Relaxed structures from a DFT study of vanadium on Hf's site in free-standing monolayer 1T-HfS2

They can include metastable forms and reference structures, such as a clean host or a free molecule. Learned potentials proposed many of the starting structures, and made any amorphous part.

A slab (Hf35S72V, charge +2, net moment 1 μB), relaxed in r2SCAN+rVV10:
108
Lattice="21.7999 0 0 -10.8999 18.8793 0 0 0 19" pbc="T T F"
S 12.724 1.043 8.049
S -3.64 10.48 8.043
S -0.002 10.475 8.036
S 3.635 10.476 8.038
S 7.269 10.49 8.043
S 10.899 10.498 8.05
S 14.528 10.492 8.049
S -5.466 13.641 8.047
S -1.826 13.635 8.032
S 1.817 13.633 8.026
S 5.462 13.635 8.033
S -3.654 16.789 8.049
S -0.007 16.785 8.037
S 3.642 16.789 8.036
S 1.692 0.983 8.149
S 5.387 1.024 8.085
S 9.065 1.042 8.055
S 16.403 1.027 8.068
S 20.096 0.993 8.116
S 3.577 4.149 8.097
S -0.003 4.151 8.108
S 7.246 4.179 8.063
S 10.896 4.185 8.056
S 14.546 4.181 8.059
S 18.216 4.154 8.092
S -1.815 7.318 8.058
S 1.811 7.315 8.058
S 5.438 7.325 8.055
S 9.077 7.335 8.053
S 12.718 7.336 8.054
S 16.355 7.328 8.055
S 9.092 13.687 8.062
S 12.708 13.69 8.075
S -7.304 16.793 8.088
S 7.296 16.791 8.065
S 10.903 16.888 8.086
V 10.857 18.811 9.207
Hf 7.257 0.008 9.495
Hf 10.893 0 9.488
Hf 14.526 0.007 9.483
Hf 5.427 3.134 9.499
Hf 9.075 3.144 9.495
Hf 12.718 3.145 9.492
Hf 16.367 3.139 9.492
Hf 0.001 6.3 9.496
Hf 3.636 6.276 9.496
Hf 7.263 6.283 9.493
Hf 10.897 6.286 9.486
Hf 14.531 6.284 9.493
Hf 18.158 6.283 9.489
Hf -1.82 9.435 9.478
Hf 1.817 9.435 9.477
Hf 5.447 9.428 9.486
Hf 9.085 9.434 9.486
Hf 12.712 9.434 9.489
Hf 16.35 9.432 9.491
Hf -3.635 12.579 9.472
Hf -0.004 12.579 9.458
Hf 3.629 12.577 9.461
Hf 7.269 12.567 9.472
Hf 10.901 12.593 9.479
Hf 14.526 12.571 9.478
Hf -5.439 15.726 9.478
Hf -1.817 15.73 9.472
Hf 1.809 15.728 9.463
Hf 5.431 15.721 9.454
Hf 1.772 3.146 9.618
Hf -1.78 3.161 9.619
Hf -9.044 15.739 9.594
Hf 9.043 15.73 9.563
Hf -7.285 18.846 9.585
Hf 7.259 18.845 9.554
S 9.249 17.915 10.841
S -0.01 1.93 10.891
S 7.257 2.089 10.933
S 10.899 2.089 10.924
S 14.541 2.086 10.925
S 5.444 5.236 10.935
S 9.08 5.24 10.928
S 12.717 5.239 10.927
S 16.354 5.233 10.931
S -3.631 8.386 10.922
S -0.001 8.392 10.922
S 3.63 8.388 10.92
S 7.264 8.391 10.921
S 10.898 8.391 10.923
S 14.532 8.39 10.923
S -5.454 11.544 10.917
S -1.816 11.539 10.907
S 1.817 11.54 10.903
S 5.452 11.547 10.908
S 9.082 11.546 10.916
S 12.711 11.545 10.921
S -3.637 14.682 10.914
S 0.001 14.68 10.902
S 3.637 14.683 10.9
S 7.257 14.698 10.939
S 10.889 14.698 10.945
S -1.824 17.823 10.918
S 1.825 17.822 10.912
S 5.465 17.809 10.939
S -9.25 17.904 10.862
S 3.623 2.08 10.974
S 18.172 2.068 10.957
S 1.803 5.249 10.973
S -1.808 5.25 10.973
S -7.26 14.689 10.959
S -5.463 17.811 10.958

A slab (Hf35S72V, charge +2, net moment 1 μB), relaxed in r2SCAN+rVV10:
108
Lattice="21.7999 0 0 -10.8999 18.8793 0 0 0 19" pbc="T T F"
S 9.079 1.05 8.046
S -3.635 10.479 8.036
S 0.003 10.479 8.032
S 3.643 10.484 8.042
S 14.531 10.495 8.046
S -5.462 13.637 8.031
S -1.816 13.636 8.023
S 1.828 13.639 8.032
S -3.639 16.793 8.031
S 0.009 16.79 8.036
S 1.715 1 8.092
S 5.4 1.033 8.061
S 12.736 1.046 8.056
S 16.416 1.024 8.092
S 0.008 4.155 8.096
S 3.588 4.16 8.083
S 7.258 4.188 8.056
S 10.907 4.191 8.057
S 14.556 4.184 8.064
S 18.222 4.152 8.09
S -1.813 7.318 8.051
S 1.818 7.322 8.051
S 5.45 7.333 8.052
S 9.086 7.342 8.057
S 12.725 7.34 8.057
S 16.363 7.328 8.055
S 7.275 10.495 8.053
S 10.903 10.502 8.056
S 5.468 13.647 8.052
S 9.092 13.695 8.085
S 12.706 13.689 8.06
S -7.292 16.799 8.058
S 3.658 16.791 8.053
S 7.306 16.798 8.1
S 10.891 16.901 8.1
S 20.106 0.978 8.157
V -10.814 18.843 9.21
Hf -5.431 15.722 9.448
Hf 7.281 0.011 9.475
Hf 10.911 0.002 9.487
Hf 14.548 0.011 9.495
Hf 5.439 3.145 9.486
Hf 9.085 3.149 9.492
Hf 12.727 3.147 9.495
Hf 16.374 3.133 9.498
Hf -0.002 6.304 9.485
Hf 3.647 6.292 9.481
Hf 7.272 6.29 9.493
Hf 10.906 6.291 9.49
Hf 14.539 6.286 9.495
Hf 18.165 6.277 9.495
Hf -5.446 9.431 9.487
Hf -1.816 9.439 9.472
Hf 1.822 9.44 9.472
Hf 5.454 9.44 9.492
Hf 9.09 9.439 9.493
Hf 12.716 9.439 9.491
Hf -3.627 12.581 9.458
Hf 0.006 12.584 9.456
Hf 3.637 12.583 9.473
Hf 7.277 12.578 9.482
Hf 10.896 12.6 9.486
Hf 14.53 12.572 9.476
Hf -9.048 15.735 9.547
Hf -1.808 15.732 9.459
Hf 1.819 15.734 9.473
Hf 5.441 15.73 9.488
Hf -7.246 18.849 9.549
Hf -1.774 3.142 9.6
Hf 1.786 3.176 9.607
Hf 9.045 15.751 9.612
Hf 7.294 18.845 9.606
S -9.248 17.929 10.834
S 0.02 1.925 10.877
S 3.627 2.073 10.947
S 7.259 2.089 10.92
S 10.901 2.093 10.924
S 14.544 2.094 10.934
S 5.445 5.236 10.927
S 9.084 5.242 10.928
S 12.722 5.242 10.93
S 16.36 5.238 10.934
S -3.626 8.389 10.918
S 0.002 8.392 10.915
S 3.63 8.386 10.918
S 7.267 8.392 10.925
S 10.904 8.394 10.928
S 14.539 8.394 10.923
S -1.816 11.541 10.9
S 1.815 11.539 10.905
S 5.453 11.544 10.918
S 9.089 11.547 10.927
S -5.45 11.552 10.908
S 12.72 11.55 10.92
S -7.259 14.708 10.933
S -3.638 14.687 10.896
S -0.002 14.683 10.9
S 3.633 14.683 10.917
S 10.921 14.703 10.949
S -5.465 17.814 10.934
S -1.828 17.825 10.909
S 1.822 17.826 10.918
S 9.238 17.9 10.884
S 18.181 2.092 10.977
S -1.798 5.247 10.963
S 1.809 5.252 10.965
S 7.256 14.687 10.968
S 5.455 17.814 10.966

A slab (Hf35S72V, charge +2, net moment 1 μB), relaxed in r2SCAN+rVV10:
108
Lattice="21.7999 0 0 -10.8999 18.8793 0 0 0 19" pbc="T T F"
S 0.125 4.234 7.936
S 18.134 4.178 7.87
S -1.831 7.364 7.949
S 20.029 0.826 7.987
S 16.319 1.017 8.003
S 3.748 4.24 8.046
S 14.532 4.171 8.042
S 16.345 7.328 8.015
S 1.878 7.371 7.998
S -3.661 10.511 8.025
S -0.01 10.516 7.995
S 3.658 10.5 8.027
S 5.454 13.62 8.049
S 1.797 13.652 8.032
S 7.271 16.69 8.038
S 3.607 16.773 8.042
S 9.024 1.049 8.136
S 12.686 1.039 8.08
S 7.267 4.182 8.146
S 10.892 4.182 8.102
S 9.097 7.331 8.103
S 12.716 7.327 8.073
S 5.508 7.36 8.059
S 7.294 10.485 8.061
S 10.904 10.477 8.091
S 14.52 10.491 8.067
S 9.095 13.615 8.069
S -5.496 13.679 8.099
S -1.854 13.667 8.057
S 12.702 13.663 8.135
S 10.9 16.74 8.077
S -3.701 16.816 8.139
S -0.042 16.795 8.082
S 5.301 1.017 8.267
S -7.348 16.897 8.257
S 1.41 1.104 8.624
Hf 19.946 3.133 9.117
Hf -0.023 6.351 9.337
Hf 16.345 3.112 9.441
Hf -3.628 6.29 9.412
Hf -1.824 9.462 9.421
Hf 1.803 9.479 9.419
Hf 7.253 18.844 9.369
Hf 12.72 3.134 9.514
Hf 1.998 3.469 9.484
Hf 10.923 6.285 9.535
Hf 14.547 6.272 9.481
Hf 3.711 6.429 9.487
Hf 9.104 9.426 9.54
Hf 12.726 9.413 9.518
Hf 16.349 9.426 9.472
Hf 5.468 9.474 9.493
Hf 7.239 12.541 9.5
Hf 10.909 12.546 9.547
Hf -3.644 12.584 9.49
Hf -0.018 12.602 9.46
Hf 3.609 12.598 9.456
Hf 14.524 12.554 9.527
Hf 8.984 15.595 9.545
Hf -1.839 15.737 9.528
Hf 1.785 15.732 9.492
Hf 5.398 15.726 9.47
V 10.654 18.421 9.461
Hf -0.005 18.876 9.536
Hf 3.625 18.859 9.489
Hf 7.264 0.008 9.588
Hf 5.508 3.156 9.639
Hf 9.105 3.153 9.571
Hf 7.307 6.302 9.563
Hf -5.465 15.717 9.565
Hf 12.725 15.679 9.684
Hf -7.26 18.843 9.876
S 0.262 1.765 10.339
S -1.763 5.103 10.722
S 18.32 2.099 10.757
S -0.01 8.382 10.837
S 14.59 2.087 10.915
S 12.756 5.231 10.945
S 16.415 5.205 10.864
S 1.798 5.365 10.926
S -3.602 8.341 10.863
S 3.617 8.446 10.921
S 14.564 8.362 10.924
S -5.443 11.507 10.931
S -1.824 11.52 10.895
S 1.797 11.538 10.888
S 5.427 11.552 10.933
S -0.016 14.672 10.932
S 3.612 14.675 10.917
S 1.816 17.82 10.942
S 5.466 17.825 10.891
S 9.059 17.81 10.925
S 7.284 2.104 11.04
S 10.926 2.091 10.978
S 3.597 2.231 11.04
S 5.439 5.313 10.979
S 9.105 5.253 10.995
S 7.258 8.416 10.96
S 10.918 8.382 10.969
S 9.06 11.529 10.958
S 12.72 11.509 10.97
S -7.267 14.644 11.03
S 10.828 14.64 10.993
S -3.652 14.67 10.966
S 7.216 14.669 10.967
S -9.321 17.776 11.005
S -1.833 17.822 10.988
S -5.453 17.8 11.13

A slab (Hf35S72V, net moment 1 μB), relaxed in r2SCAN+rVV10:
108
Lattice="21.7999 0 0 -10.8999 18.8793 0 0 0 19" pbc="T T F"
S 5.434 1.045 8.045
S 3.618 4.184 8.049
S 1.727 0.998 8.085
S 9.08 1.045 8.06
S 12.727 1.043 8.068
S 16.382 1.035 8.078
S 20.08 0.979 8.118
S -0.011 4.184 8.06
S 7.263 4.193 8.053
S 10.903 4.193 8.06
S 14.543 4.191 8.063
S 18.192 4.17 8.069
S -1.813 7.333 8.071
S 1.809 7.336 8.066
S 5.444 7.341 8.06
S 9.083 7.344 8.058
S 12.721 7.344 8.061
S 16.359 7.337 8.066
S -3.633 10.488 8.068
S -0.001 10.487 8.069
S 3.631 10.491 8.067
S 7.266 10.498 8.064
S 10.901 10.497 8.059
S 14.533 10.499 8.064
S -5.456 13.642 8.067
S -1.818 13.636 8.068
S 1.819 13.637 8.071
S 5.454 13.646 8.074
S 9.085 13.666 8.071
S 12.705 13.667 8.058
S -7.28 16.779 8.052
S -3.64 16.781 8.063
S 0.002 16.78 8.068
S 3.645 16.782 8.076
S 7.283 16.793 8.084
S 10.884 16.896 8.104
Hf 3.591 0.004 9.464
Hf 7.252 0.001 9.494
Hf 10.9 0.001 9.5
Hf 14.549 0.001 9.508
Hf -1.789 3.107 9.515
Hf 1.792 3.107 9.479
Hf 5.436 3.141 9.478
Hf 9.079 3.145 9.491
Hf 12.721 3.144 9.498
Hf 16.363 3.138 9.494
Hf -3.625 6.278 9.502
Hf 0.004 6.278 9.511
Hf 3.625 6.279 9.493
Hf 7.262 6.291 9.49
Hf 10.901 6.293 9.493
Hf 14.538 6.291 9.498
Hf -5.449 9.439 9.5
Hf -1.816 9.434 9.505
Hf 1.817 9.435 9.504
Hf 5.45 9.439 9.498
Hf 9.083 9.444 9.493
Hf 12.716 9.446 9.496
Hf -7.273 12.599 9.498
Hf -3.638 12.59 9.502
Hf 0 12.586 9.505
Hf 3.637 12.587 9.507
Hf 7.274 12.599 9.502
Hf 10.894 12.601 9.489
Hf -5.461 15.745 9.504
Hf -1.821 15.736 9.503
Hf 1.82 15.735 9.508
Hf 5.46 15.739 9.518
Hf 9.099 15.772 9.53
Hf 12.694 15.767 9.492
Hf 7.309 18.876 9.537
V 10.903 18.869 9.487
S 0.014 1.982 10.894
S 3.618 2.085 10.916
S 7.255 2.099 10.923
S 10.898 2.1 10.932
S 14.541 2.1 10.937
S 18.179 2.099 10.95
S -1.806 5.216 10.943
S 1.815 5.215 10.929
S 5.446 5.234 10.924
S 9.081 5.244 10.927
S 12.718 5.244 10.932
S 16.355 5.238 10.934
S -3.634 8.382 10.937
S 0 8.383 10.94
S 3.634 8.381 10.932
S 7.268 8.389 10.93
S 10.9 8.393 10.93
S 14.533 8.392 10.933
S -5.46 11.545 10.934
S -1.821 11.537 10.938
S 1.817 11.535 10.94
S 5.456 11.539 10.937
S 9.089 11.543 10.932
S 12.713 11.547 10.929
S -7.292 14.712 10.933
S -3.643 14.689 10.937
S -0.003 14.686 10.94
S 3.637 14.686 10.945
S 10.911 14.695 10.94
S -5.481 17.844 10.923
S -1.826 17.836 10.932
S 1.82 17.835 10.939
S -9.185 17.903 10.881
S 9.178 17.88 10.914
S 7.28 14.694 10.951
S 5.467 17.834 10.955

A slab (Hf35S72V, net moment 3 μB), relaxed in r2SCAN+rVV10:
108
Lattice="21.7999 0 0 -10.8999 18.8793 0 0 0 19" pbc="T T F"
S 7.263 4.194 8.05
S 14.536 4.194 8.05
S 10.9 10.492 8.05
S 1.767 1.02 8.078
S 5.437 1.039 8.059
S 9.08 1.041 8.061
S 12.72 1.041 8.062
S 16.363 1.039 8.06
S 20.033 1.02 8.08
S 0 4.193 8.063
S 3.619 4.189 8.059
S 10.9 4.192 8.051
S 18.181 4.189 8.059
S -1.809 7.34 8.073
S 1.809 7.34 8.073
S 5.442 7.343 8.061
S 9.081 7.343 8.051
S 12.719 7.343 8.051
S 16.358 7.343 8.061
S -3.628 10.492 8.072
S 0 10.489 8.078
S 3.628 10.491 8.072
S 7.262 10.495 8.061
S 14.538 10.495 8.061
S -5.448 13.643 8.073
S -1.817 13.635 8.078
S 1.817 13.635 8.078
S 5.448 13.643 8.073
S 9.081 13.651 8.06
S 12.719 13.651 8.059
S -7.269 16.782 8.064
S -3.639 16.776 8.073
S 0 16.776 8.072
S 3.639 16.776 8.073
S 7.27 16.783 8.064
S 10.9 16.84 8.081
V 0 0 9.5
Hf 3.555 0 9.5
Hf 7.239 0 9.5
Hf 10.9 0 9.5
Hf 14.561 0 9.501
Hf 18.242 0.001 9.501
Hf -1.78 3.081 9.499
Hf 1.778 3.081 9.499
Hf 5.428 3.134 9.476
Hf 9.076 3.141 9.486
Hf 12.723 3.141 9.486
Hf 16.37 3.135 9.476
Hf -3.62 6.27 9.5
Hf 0 6.268 9.523
Hf 3.62 6.269 9.5
Hf 7.258 6.289 9.486
Hf 10.9 6.293 9.483
Hf 14.541 6.29 9.486
Hf -5.45 9.44 9.5
Hf -1.817 9.431 9.514
Hf 1.818 9.431 9.514
Hf 5.45 9.44 9.5
Hf 9.082 9.448 9.486
Hf 12.717 9.449 9.486
Hf -7.279 12.61 9.5
Hf -3.641 12.59 9.514
Hf 0 12.586 9.516
Hf 3.642 12.589 9.514
Hf 7.281 12.61 9.5
Hf 10.9 12.612 9.476
Hf -5.471 15.746 9.524
Hf -1.824 15.738 9.514
Hf 1.823 15.738 9.514
Hf 5.47 15.745 9.524
Hf -9.121 15.797 9.501
Hf 9.119 15.8 9.501
S 0 2.04 10.919
S 3.63 2.096 10.935
S 7.26 2.103 10.927
S 10.9 2.103 10.928
S 14.539 2.104 10.927
S 18.169 2.097 10.936
S -1.819 5.228 10.94
S 1.818 5.228 10.94
S 5.452 5.236 10.927
S 9.083 5.244 10.922
S 12.717 5.244 10.922
S 16.348 5.236 10.927
S -3.638 8.384 10.939
S 0 8.387 10.95
S 3.638 8.384 10.939
S 7.272 8.388 10.928
S 10.9 8.391 10.922
S 14.528 8.388 10.928
S -5.458 11.536 10.939
S -1.819 11.536 10.949
S 1.819 11.536 10.949
S 5.458 11.536 10.939
S 9.091 11.54 10.927
S 12.709 11.539 10.927
S -7.281 14.69 10.941
S 0 14.687 10.949
S 7.281 14.69 10.941
S 10.9 14.686 10.936
S -5.463 17.84 10.94
S -1.82 17.838 10.939
S 1.82 17.838 10.939
S 5.463 17.84 10.941
S -9.134 17.859 10.92
S 9.133 17.859 10.922
S -3.636 14.686 10.95
S 3.636 14.686 10.95

A slab (Hf35S72V, charge +1), relaxed in r2SCAN+rVV10:
108
Lattice="21.7999 0 0 -10.8999 18.8793 0 0 0 19" pbc="T T F"
S 9.069 1.05 8.048
S 12.729 1.048 8.047
S 16.358 7.333 8.047
S -3.639 10.484 8.033
S 0.001 10.48 8.029
S 3.641 10.484 8.043
S 14.526 10.499 8.046
S -5.469 13.645 8.041
S -1.822 13.64 8.022
S 1.824 13.639 8.027
S -3.651 16.795 8.041
S 0.001 16.791 8.032
S 3.653 16.792 8.045
S 1.704 0.994 8.149
S 5.386 1.03 8.086
S 16.416 1.025 8.086
S 0.005 4.151 8.115
S 3.579 4.156 8.102
S 7.247 4.187 8.063
S 10.899 4.192 8.051
S 14.552 4.185 8.054
S 18.224 4.153 8.093
S -1.812 7.32 8.05
S 1.815 7.321 8.057
S 5.443 7.333 8.059
S 9.078 7.345 8.057
S 12.719 7.344 8.05
S 7.271 10.498 8.056
S 10.898 10.507 8.06
S 5.468 13.645 8.051
S 9.093 13.698 8.092
S 12.703 13.699 8.084
S -7.304 16.801 8.094
S 7.307 16.797 8.102
S 10.897 16.898 8.125
S 20.099 0.989 8.156
V 10.917 18.834 9.228
Hf 7.269 0.015 9.484
Hf 10.902 0.004 9.483
Hf 14.537 0.015 9.484
Hf 5.431 3.142 9.5
Hf 12.721 3.15 9.485
Hf 16.367 3.141 9.489
Hf 9.079 3.15 9.489
Hf -0.002 6.307 9.49
Hf 3.642 6.286 9.494
Hf 7.267 6.289 9.496
Hf 10.9 6.292 9.482
Hf 14.533 6.289 9.485
Hf 18.158 6.282 9.485
Hf -5.449 9.435 9.483
Hf -1.82 9.441 9.467
Hf 1.818 9.441 9.473
Hf 5.449 9.437 9.495
Hf 9.087 9.439 9.495
Hf 12.712 9.44 9.489
Hf -3.631 12.583 9.46
Hf 0 12.585 9.451
Hf 3.631 12.584 9.469
Hf 7.273 12.574 9.487
Hf 10.898 12.601 9.496
Hf 14.527 12.572 9.479
Hf -5.433 15.728 9.467
Hf -1.812 15.734 9.461
Hf 1.813 15.735 9.464
Hf 5.433 15.729 9.477
Hf -1.777 3.154 9.626
Hf 1.777 3.165 9.635
Hf -9.042 15.737 9.601
Hf 9.04 15.742 9.616
Hf -7.264 18.846 9.595
Hf 7.276 18.847 9.603
S 0.002 1.939 10.904
S 7.262 2.092 10.927
S 10.901 2.095 10.917
S 14.539 2.095 10.923
S 5.445 5.241 10.935
S 9.084 5.243 10.925
S 12.719 5.243 10.92
S 16.354 5.241 10.925
S -3.629 8.391 10.911
S -0.002 8.398 10.916
S 3.627 8.391 10.922
S 7.265 8.393 10.927
S 10.902 8.392 10.925
S 14.537 8.392 10.916
S -5.45 11.548 10.908
S -1.816 11.542 10.896
S 1.812 11.543 10.901
S 5.449 11.547 10.919
S 9.083 11.545 10.931
S 12.72 11.544 10.925
S -3.633 14.685 10.902
S -0.002 14.683 10.895
S 3.631 14.686 10.91
S -1.824 17.826 10.908
S 1.822 17.827 10.909
S -9.244 17.915 10.871
S 9.24 17.91 10.881
S 3.63 2.082 10.977
S 18.17 2.089 10.976
S -1.808 5.261 10.969
S 1.805 5.262 10.978
S -7.251 14.694 10.959
S 7.249 14.691 10.969
S 10.905 14.696 10.968
S -5.454 17.812 10.956
S 5.45 17.815 10.959

A slab (Hf35S72V, charge +1, net moment 2 μB), relaxed in r2SCAN+rVV10:
108
Lattice="21.7999 0 0 -10.8999 18.8793 0 0 0 19" pbc="T T F"
S 16.371 1.042 8.05
S 18.183 4.18 8.05
S 1.716 0.989 8.114
S 5.418 1.037 8.07
S 9.074 1.045 8.063
S 12.723 1.044 8.06
S 20.075 0.995 8.076
S 0.005 4.179 8.055
S 3.613 4.173 8.065
S 7.257 4.191 8.064
S 10.898 4.194 8.06
S 14.538 4.193 8.054
S -1.811 7.333 8.064
S 1.814 7.332 8.068
S 5.443 7.337 8.067
S 9.08 7.345 8.065
S 12.717 7.345 8.061
S 16.357 7.339 8.061
S -3.632 10.489 8.065
S 0.001 10.485 8.066
S 3.634 10.488 8.068
S 7.268 10.498 8.068
S 10.9 10.5 8.067
S 14.532 10.498 8.066
S -5.455 13.644 8.07
S -1.818 13.635 8.067
S 1.82 13.635 8.066
S 5.458 13.642 8.069
S 9.094 13.665 8.069
S 12.71 13.67 8.075
S -7.283 16.788 8.072
S -3.644 16.781 8.069
S 0 16.78 8.064
S 3.643 16.781 8.063
S 7.285 16.784 8.058
S 10.9 16.901 8.121
Hf 7.252 0 9.5
Hf 10.901 0 9.497
Hf 14.55 0 9.496
Hf 18.213 0.009 9.477
Hf 1.794 3.109 9.504
Hf 5.435 3.135 9.496
Hf 9.078 3.144 9.496
Hf 12.72 3.144 9.492
Hf 16.361 3.14 9.481
Hf 20.001 3.1 9.477
Hf -3.624 6.277 9.496
Hf -0.002 6.274 9.505
Hf 3.626 6.278 9.502
Hf 7.262 6.289 9.5
Hf 10.9 6.293 9.497
Hf 14.537 6.291 9.493
Hf -5.448 9.438 9.499
Hf -1.815 9.433 9.502
Hf 1.817 9.433 9.503
Hf 5.45 9.438 9.503
Hf 9.084 9.444 9.501
Hf 12.717 9.445 9.499
Hf -7.273 12.597 9.502
Hf -3.636 12.587 9.503
Hf 0.002 12.585 9.502
Hf 3.639 12.589 9.503
Hf 7.275 12.598 9.503
Hf 10.902 12.604 9.501
Hf -5.458 15.739 9.513
Hf -1.818 15.735 9.503
Hf 1.822 15.735 9.501
Hf 5.463 15.745 9.504
Hf -9.093 15.772 9.53
Hf 9.099 15.768 9.512
Hf -7.311 18.87 9.521
V 10.903 18.871 9.492
S -0.004 1.975 10.884
S 3.618 2.091 10.945
S 7.259 2.096 10.935
S 10.902 2.098 10.931
S 14.545 2.098 10.926
S 18.182 2.089 10.926
S -1.811 5.208 10.928
S 1.807 5.215 10.939
S 5.445 5.235 10.936
S 9.083 5.242 10.934
S 12.72 5.242 10.93
S 16.356 5.233 10.926
S -3.632 8.38 10.933
S 0 8.379 10.937
S 3.633 8.381 10.937
S 7.268 8.39 10.937
S 10.901 8.392 10.935
S 14.535 8.388 10.933
S -5.455 11.54 10.936
S -1.817 11.534 10.937
S 1.82 11.535 10.937
S 5.458 11.542 10.938
S 9.087 11.545 10.938
S 12.716 11.544 10.938
S -7.278 14.698 10.95
S -3.636 14.686 10.941
S 0.002 14.685 10.937
S 3.642 14.689 10.937
S 7.284 14.706 10.942
S -5.468 17.835 10.946
S -1.821 17.834 10.934
S 1.826 17.834 10.932
S 5.482 17.843 10.928
S -9.172 17.884 10.92
S 9.185 17.895 10.888
S 10.898 14.7 10.95

A slab (Hf35S72V, charge +2, net moment 1 μB), relaxed in HSE06:
108
Lattice="21.8967 0 0 -10.9484 18.9631 0 0 0 19" pbc="T T F"
S 18.217 4.192 7.882
S 20.118 0.822 8.003
S 16.391 1.019 8.017
S 0.124 4.247 7.953
S 14.599 4.186 8.049
S 3.764 4.261 8.047
S -1.838 7.393 7.962
S 1.883 7.401 8.008
S 16.422 7.355 8.021
S 3.671 10.546 8.034
S -3.673 10.553 8.029
S -0.009 10.56 8.005
S 1.806 13.712 8.042
S 7.299 16.767 8.048
S 12.745 1.04 8.089
S 9.069 1.051 8.138
S 7.3 4.199 8.144
S 10.943 4.197 8.104
S 5.53 7.393 8.059
S 9.137 7.36 8.1
S 12.775 7.355 8.071
S 7.323 10.53 8.058
S 10.953 10.521 8.084
S 14.588 10.532 8.062
S -5.514 13.736 8.094
S -1.858 13.724 8.063
S 5.475 13.682 8.055
S 9.132 13.681 8.067
S 12.76 13.723 8.124
S 3.623 16.848 8.055
S 10.947 16.827 8.068
S -3.712 16.888 8.138
S -0.039 16.868 8.09
S 5.325 1.018 8.265
S -7.373 16.969 8.25
S 1.401 1.116 8.614
Hf 20.033 3.143 9.125
Hf -0.024 6.381 9.349
Hf 16.417 3.123 9.449
Hf -3.644 6.315 9.42
Hf -1.832 9.503 9.428
Hf 1.811 9.521 9.425
V 10.711 18.497 9.442
Hf 7.282 18.927 9.386
Hf 12.778 3.146 9.515
Hf 2.013 3.49 9.486
Hf 10.972 6.311 9.529
Hf 14.613 6.298 9.48
Hf 3.732 6.462 9.487
Hf 5.495 9.518 9.491
Hf 9.146 9.467 9.53
Hf 12.782 9.453 9.508
Hf 16.423 9.466 9.469
Hf -3.66 12.638 9.489
Hf 7.272 12.596 9.494
Hf 10.956 12.602 9.533
Hf 14.59 12.605 9.514
Hf -0.018 12.656 9.466
Hf 3.625 12.653 9.462
Hf 9.019 15.663 9.548
Hf -1.846 15.805 9.529
Hf 1.793 15.799 9.5
Hf 5.421 15.794 9.477
Hf 3.639 18.941 9.5
Hf -0.005 18.957 9.54
Hf 7.297 0.006 9.582
Hf 5.536 3.17 9.63
Hf 9.147 3.165 9.567
Hf 7.34 6.329 9.558
Hf -5.487 15.783 9.556
Hf 12.789 15.744 9.668
Hf -7.291 18.921 9.865
S 0.283 1.754 10.331
S -1.772 5.121 10.725
S 18.399 2.11 10.761
S -0.009 8.418 10.843
S 14.652 2.096 10.919
S 16.485 5.228 10.865
S 12.811 5.255 10.94
S 1.811 5.389 10.928
S -3.621 8.379 10.863
S 14.626 8.401 10.915
S 3.638 8.482 10.92
S -5.47 11.558 10.921
S -1.834 11.571 10.895
S 1.806 11.587 10.891
S 5.456 11.601 10.93
S 9.105 11.58 10.944
S -0.018 14.735 10.934
S 3.629 14.737 10.92
S 1.822 17.897 10.947
S 5.49 17.901 10.898
S 9.118 17.889 10.912
S 7.315 2.111 11.031
S 10.972 2.1 10.975
S 3.611 2.234 11.026
S 5.465 5.331 10.971
S 9.145 5.275 10.986
S 10.966 8.42 10.957
S 7.294 8.451 10.951
S 12.777 11.561 10.953
S -7.298 14.707 11.014
S -3.67 14.734 10.96
S 7.251 14.728 10.966
S 10.883 14.704 10.977
S -9.372 17.853 10.981
S -1.844 17.9 10.985
S -5.479 17.877 11.118
